Relaxed surfaces of Mn2Ga3 (P4/m)

Miller indices refer to the conventional cell with roughly a = 6.1 Å, c = 3.8 Å. A slab's termination, or an adsorbate's site, needn't be the most stable one. Unless it was free, the lattice is the bulk crystal's, which may come from another functional.

A (121) slab (60 Ga and 40 Mn atoms), relaxed in r2SCAN:
100
Lattice="9.7312 0 0 -3.9524 13.2924 0 0 0 23.3783" pbc="T T F"
Ga 8.495 1.026 6.941
Ga 5.745 1.727 6.887
Ga 1.653 7.672 6.941
Ga -1.097 8.373 6.887
Ga 7.659 3.798 6.967
Ga 0.818 10.445 6.967
Ga 3.082 2.415 7.073
Ga 2.403 5.044 7.079
Ga 6.797 6.304 7.093
Ga 5.972 9.061 7.073
Ga 5.292 11.69 7.079
Ga -0.044 12.95 7.093
Mn 1.369 0.344 7.168
Mn -0.303 5.868 7.202
Mn 4.258 6.99 7.168
Mn 2.586 12.514 7.202
Mn 0.423 3.059 7.328
Mn 4.972 4.239 7.274
Mn 3.312 9.706 7.328
Mn -1.87 10.885 7.274
Ga 0.833 4.679 9.349
Ga 3.722 11.326 9.349
Mn 4.26 1.216 9.397
Ga 1.667 1.874 9.376
Ga 8.603 2.571 9.388
Ga 5.296 5.892 9.445
Mn 7.149 7.862 9.397
Ga 4.556 8.52 9.376
Ga 1.762 9.217 9.388
Ga -1.546 12.538 9.445
Mn 9.445 0.068 9.474
Ga 6.8 0.553 9.467
Ga 5.988 3.257 9.459
Mn 7.889 5.121 9.502
Mn 2.603 6.714 9.474
Ga -0.042 7.199 9.467
Ga -0.853 9.903 9.459
Mn 1.048 11.767 9.502
Mn 3.338 3.916 9.583
Mn 6.228 10.563 9.583
Mn 7.156 2.088 11.604
Ga 4.529 2.726 11.641
Ga 3.697 5.496 11.629
Mn 0.314 8.734 11.604
Ga -2.313 9.372 11.641
Ga -3.145 12.143 11.629
Ga 5.247 0.113 11.689
Mn 2.608 0.892 11.671
Ga -0.044 1.377 11.749
Ga 1.826 3.437 11.689
Ga -0.876 4.147 11.737
Mn 1.045 5.982 11.707
Ga -1.595 6.76 11.689
Mn 5.498 7.538 11.671
Ga 2.845 8.023 11.749
Ga 4.716 10.083 11.689
Ga 2.014 10.793 11.737
Mn 3.934 12.628 11.707
Mn 6.228 4.785 11.774
Mn -0.614 11.432 11.774
Mn 0.314 2.957 13.795
Mn 3.204 9.603 13.795
Mn 1.05 0.159 13.905
Ga 8.088 0.981 13.933
Mn 5.494 1.752 13.876
Ga 7.395 3.616 13.919
Ga 6.584 6.32 13.912
Mn 3.939 6.806 13.905
Ga 1.246 7.627 13.933
Mn -1.347 8.398 13.876
Ga 0.554 10.262 13.919
Ga -0.258 12.966 13.912
Ga 2.82 2.194 14.029
Ga 4.781 4.302 13.991
Ga 1.986 4.999 14.002
Mn -0.607 5.657 13.981
Ga 5.709 8.84 14.029
Ga -2.061 10.948 13.991
Ga 4.875 11.645 14.002
Mn 2.282 12.303 13.981
Mn 3.23 3.814 16.05
Mn 6.119 10.46 16.05
Mn 8.412 2.634 16.105
Mn 1.57 9.281 16.105
Mn 3.956 1.005 16.176
Mn 2.284 6.529 16.21
Mn 6.845 7.651 16.176
Mn 5.173 13.176 16.21
Ga 6.586 0.569 16.285
Ga 1.25 1.829 16.3
Ga 0.57 4.458 16.305
Ga -0.255 7.216 16.285
Ga 4.139 8.475 16.3
Ga 3.46 11.105 16.305
Ga 5.724 3.075 16.411
Ga 4.889 5.848 16.437
Ga -1.117 9.721 16.411
Ga -1.953 12.494 16.437
Ga 7.639 5.147 16.491
Ga 0.797 11.793 16.491

A (100) slab (24 Ga and 16 Mn atoms), relaxed in r2SCAN:
40
Lattice="6.2018 0 0 0 7.499 0 0 0 26.6835" pbc="T T F"
Ga 0.107 3.749 6.962
Ga 1.96 1.894 7.728
Ga 1.96 5.605 7.728
Mn 3.758 0 8.296
Mn 3.852 3.749 8.272
Ga 5.608 1.868 8.903
Ga 5.608 5.631 8.903
Mn 1.233 0 9.485
Mn 1.32 3.749 9.607
Ga 3.129 1.895 10.206
Ga 3.129 5.604 10.206
Mn 4.961 0 10.926
Mn 4.999 3.749 10.963
Ga 0.649 1.866 11.335
Ga 0.649 5.633 11.335
Mn 2.364 0 12.127
Mn 2.36 3.749 12.156
Ga 4.257 1.877 12.673
Ga 4.257 5.622 12.673
Ga 0.001 0 13.333
Ga 6.201 3.749 13.35
Ga 1.945 1.872 14.01
Ga 1.945 5.627 14.01
Mn 3.842 0 14.528
Mn 3.838 3.749 14.556
Ga 5.553 1.883 15.349
Ga 5.553 5.616 15.349
Mn 1.203 0 15.721
Mn 1.24 3.749 15.757
Ga 3.072 1.854 16.478
Ga 3.072 5.645 16.478
Mn 4.881 0 17.077
Mn 4.969 3.749 17.199
Ga 0.594 1.881 17.781
Ga 0.594 5.618 17.781
Mn 2.35 0 18.412
Mn 2.443 3.749 18.388
Ga 4.242 1.856 18.956
Ga 4.242 5.643 18.956
Ga 6.095 0 19.722

A (221) slab (36 Ga and 24 Mn atoms, net moment 0.3 μB), relaxed in r2SCAN with the first 24 atoms held:
60
Lattice="8.7706 0 0 4.3853 8.6871 0 0 0 25.4815" pbc="T T F"
Mn 5.193 5.54 10.628
Ga 6.931 7.629 10.77
Ga 4.385 1.023 10.926
Ga 6.225 3.104 11.081
Mn 7.963 5.193 11.223
Mn 6.922 0.615 11.622
Ga 9.687 7.163 11.567
Ga 8.771 2.641 11.872
Mn 10.619 4.667 12.121
Ga 3.469 6.807 12.176
Mn 0.807 0.09 12.521
Ga 2.545 2.179 12.663
Ga 4.385 4.26 12.818
Ga 6.225 6.341 12.973
Mn 7.963 8.429 13.116
Ga 5.302 1.712 13.46
Mn 6.922 3.852 13.515
Ga 8.771 5.878 13.765
Mn 10.619 7.904 14.014
Ga 7.854 1.356 14.069
Mn 9.578 3.327 14.414
Ga 11.316 5.415 14.556
Ga 4.385 7.496 14.711
Ga 1.84 0.89 14.866
Ga 8.966 3.213 7.203
Ga 10.704 5.23 7.197
Mn 12.387 7.278 7.563
Ga 0.971 0.61 7.663
Mn 2.65 2.743 7.905
Ga 4.459 4.82 7.95
Ga 3.548 0.31 8.256
Mn 6.243 6.852 8.369
Ga 6.985 4.331 8.635
Ga 8.818 6.457 8.62
Mn 5.204 2.291 8.808
Ga 10.607 8.614 9.014
Mn 7.974 1.941 9.322
Ga 9.708 3.957 9.692
Mn 11.232 6.115 9.777
Ga 4.382 8.137 9.999
Mn 1.822 1.429 10.269
Ga 3.472 3.619 10.271
Mn 3.581 2.986 14.967
Ga 5.359 4.866 15.428
Mn 6.948 7.07 15.352
Ga 4.376 0.389 15.629
Mn 6.316 2.39 15.849
Ga 7.92 4.532 16.118
Mn 9.527 6.606 16.414
Ga 11.338 8.596 16.628
Mn 3.592 6.22 16.84
Ga 10.563 4.187 16.89
Mn 2.51 1.703 17.246
Ga 8.684 2.058 17.228
Ga 5.241 8.211 17.364
Ga 4.317 3.672 17.663
Mn 6.295 5.801 17.812
Ga 7.795 7.959 17.939
Mn 5.154 1.23 18.066
Ga 6.816 3.335 18.435

A (210) slab (48 Ga and 32 Mn atoms), relaxed in r2SCAN:
80
Lattice="7.499 0 0 0 13.8676 0 0 0 25.3741" pbc="T T F"
Ga 3.749 0.136 6.954
Ga 1.879 2.064 7.356
Ga 5.62 2.064 7.356
Mn 0 3.936 7.705
Mn 3.749 3.996 7.739
Ga 1.86 5.935 7.698
Ga 5.639 5.935 7.698
Mn 0 7.806 8.328
Mn 3.749 7.784 8.328
Ga 1.875 9.702 8.416
Ga 5.624 9.702 8.416
Mn 3.749 11.708 8.536
Mn 0 11.657 8.629
Ga 1.874 13.606 8.97
Ga 5.625 13.606 8.97
Mn 0 1.572 9.284
Mn 3.749 1.647 9.422
Ga 1.879 3.561 9.612
Ga 5.62 3.561 9.612
Ga 0 5.584 9.859
Ga 3.749 5.594 9.89
Ga 1.869 7.599 10.198
Ga 5.63 7.599 10.198
Ga 1.887 11.399 10.544
Ga 5.612 11.399 10.544
Mn 0 9.538 10.599
Mn 3.749 9.54 10.568
Mn 0 13.228 11.064
Mn 3.749 13.232 11.072
Ga 1.865 1.372 11.257
Ga 5.634 1.372 11.257
Mn 0 3.433 11.486
Mn 3.749 3.44 11.514
Ga 1.874 5.28 11.945
Ga 5.625 5.28 11.945
Mn 0 7.113 12.118
Mn 3.749 7.106 12.13
Ga 1.878 9.053 12.425
Ga 5.621 9.053 12.425
Ga 0 11.1 12.687
Ga 3.749 11.089 12.687
Ga 1.871 13.135 12.948
Ga 5.628 13.135 12.948
Mn 0 1.215 13.243
Mn 3.749 1.208 13.256
Ga 1.875 3.041 13.428
Ga 5.624 3.041 13.428
Mn 0 4.881 13.859
Mn 3.749 4.887 13.887
Ga 1.885 6.948 14.117
Ga 5.614 6.948 14.117
Mn 0 8.957 14.302
Mn 3.749 8.96 14.31
Ga 1.862 10.79 14.83
Ga 5.637 10.79 14.83
Mn 0 12.648 14.806
Mn 3.749 12.65 14.775
Ga 1.88 0.721 15.175
Ga 5.619 0.721 15.175
Ga 0 2.727 15.484
Ga 3.749 2.737 15.514
Ga 1.871 4.759 15.761
Ga 5.628 4.759 15.761
Mn 0 6.673 15.951
Mn 3.749 6.748 16.09
Ga 1.875 8.582 16.403
Ga 5.624 8.582 16.403
Mn 3.749 10.531 16.745
Mn 0 10.48 16.838
Mn 0 0.537 17.046
Mn 3.749 0.515 17.045
Ga 1.874 12.487 16.957
Ga 5.625 12.487 16.957
Mn 0 4.325 17.634
Ga 1.89 2.386 17.675
Ga 5.609 2.386 17.675
Mn 3.749 4.385 17.667
Ga 1.871 6.257 18.018
Ga 5.628 6.257 18.018
Ga 0 8.184 18.419

A (100) slab (24 Ga and 16 Mn atoms), relaxed in r2SCAN with the first 16 atoms held:
40
Lattice="6.2018 0 0 0 7.499 0 0 0 26.0307" pbc="T T F"
Mn 4.979 0 10.977
Mn 4.979 3.749 10.977
Ga 0.653 1.875 11.393
Ga 0.653 5.624 11.393
Mn 2.365 0 12.119
Mn 2.365 3.749 12.119
Ga 4.253 1.875 12.689
Ga 4.253 5.624 12.689
Ga 0 0 13.342
Ga 0 3.749 13.342
Ga 1.949 1.875 13.995
Ga 1.949 5.624 13.995
Mn 3.837 0 14.565
Mn 3.837 3.749 14.565
Ga 5.549 1.875 15.291
Ga 5.549 5.624 15.291
Ga 0.07 0 6.981
Ga 0.07 3.749 6.981
Ga 1.915 1.875 7.672
Ga 1.915 5.624 7.672
Mn 3.828 0 8.258
Mn 3.828 3.749 8.258
Ga 5.609 1.875 9.005
Ga 5.609 5.624 9.005
Mn 1.296 0 9.587
Mn 1.296 3.749 9.587
Ga 3.128 1.875 10.189
Ga 3.128 5.624 10.189
Mn 1.204 0 15.709
Mn 1.204 3.749 15.709
Ga 3.076 1.875 16.434
Ga 3.076 5.624 16.434
Mn 4.978 0 17.18
Mn 4.978 3.749 17.18
Ga 0.592 1.875 17.8
Ga 0.592 5.624 17.8
Mn 2.417 0 18.305
Mn 2.417 3.749 18.305
Ga 4.19 1.875 18.883
Ga 4.19 5.624 18.883

A (210) slab (48 Ga and 32 Mn atoms), relaxed in r2SCAN with the first 30 atoms held:
80
Lattice="7.499 0 0 0 13.8676 0 0 0 25.0863" pbc="T T F"
Mn 0 9.526 10.536
Mn 3.749 9.526 10.536
Ga 1.875 11.382 10.652
Ga 5.624 11.382 10.652
Mn 0 13.246 11.119
Mn 3.749 13.246 11.119
Ga 1.875 1.387 11.3
Ga 5.624 1.387 11.3
Mn 0 3.396 11.482
Mn 3.749 3.396 11.482
Ga 1.875 5.259 11.949
Ga 5.624 5.259 11.949
Mn 0 7.115 12.065
Mn 3.749 7.115 12.065
Ga 1.875 9.059 12.399
Ga 5.624 9.059 12.399
Ga 0 11.094 12.687
Ga 3.749 11.094 12.687
Ga 1.875 13.129 12.975
Ga 5.624 13.129 12.975
Mn 0 1.205 13.309
Mn 3.749 1.205 13.309
Ga 1.875 3.061 13.425
Ga 5.624 3.061 13.425
Mn 0 4.925 13.892
Mn 3.749 4.925 13.892
Ga 1.875 6.934 14.074
Ga 5.624 6.934 14.074
Mn 0 8.943 14.255
Mn 3.749 8.943 14.255
Ga 0 0.069 6.998
Ga 3.749 0.069 6.998
Ga 1.875 1.97 7.306
Ga 5.624 1.97 7.306
Mn 0 3.917 7.702
Mn 3.749 3.917 7.702
Ga 1.875 5.904 7.674
Ga 5.624 5.904 7.674
Mn 0 7.769 8.308
Mn 3.749 7.769 8.308
Ga 1.875 9.711 8.451
Ga 5.624 9.711 8.451
Mn 0 11.697 8.585
Mn 3.749 11.697 8.585
Ga 1.875 13.59 9.085
Ga 5.624 13.59 9.085
Mn 0 1.598 9.404
Mn 3.749 1.598 9.404
Ga 1.875 3.524 9.578
Ga 5.624 3.524 9.578
Ga 0 5.549 9.851
Ga 3.749 5.549 9.851
Ga 1.875 7.572 10.171
Ga 5.624 7.572 10.171
Ga 1.875 10.771 14.816
Ga 5.624 10.771 14.816
Mn 0 12.648 14.796
Mn 3.749 12.648 14.796
Ga 1.875 0.723 15.204
Ga 5.624 0.723 15.204
Ga 0 2.731 15.503
Ga 3.749 2.731 15.503
Ga 1.875 4.75 15.736
Ga 5.624 4.75 15.736
Mn 0 6.76 16.069
Mn 3.749 6.76 16.069
Ga 1.875 8.588 16.447
Ga 5.624 8.588 16.447
Mn 0 10.495 16.73
Mn 3.749 10.495 16.73
Ga 1.875 12.458 16.965
Ga 5.624 12.458 16.965
Mn 0 0.51 17.062
Mn 3.749 0.51 17.062
Mn 0 4.359 17.643
Mn 3.749 4.359 17.643
Ga 1.875 2.39 17.679
Ga 5.624 2.39 17.679
Ga 1.875 6.226 17.949
Ga 5.624 6.226 17.949
